Relaxed structures from a DFT study of gaseous FeH(CO); name: carbonylhydridoiron

They can include metastable forms and fragments. An ion may have rearranged or come apart. Learned potentials proposed many of the starting structures.

The neutral form of FeH(CO) (1 C, 1 Fe, 1 H and 1 O atoms, quartet), relaxed in ωB97X-D3(BJ):
4
pbc="F F F"
Fe -0.561 -0.509 -0.26
H -1.702 -1.541 -0.788
C 0.732 0.662 0.338
O 1.531 1.387 0.71

The cation of FeH(CO) (1 C, 1 Fe, 1 H and 1 O atoms, charge +1, quintet), relaxed in ωB97X-D3(BJ):
4
pbc="F F F"
Fe -0.824 -0.714 0.14
H -1.606 -1.502 -0.974
C 0.8 0.739 0.391
O 1.63 1.477 0.443

The anion of FeH(CO) (1 C, 1 Fe, 1 H and 1 O atoms, charge -1, triplet), relaxed in ωB97X-D3(BJ):
4
pbc="F F F"
Fe -0.519 -0.489 -0.23
H -1.672 -1.572 -0.735
C 0.685 0.644 0.301
O 1.506 1.417 0.664
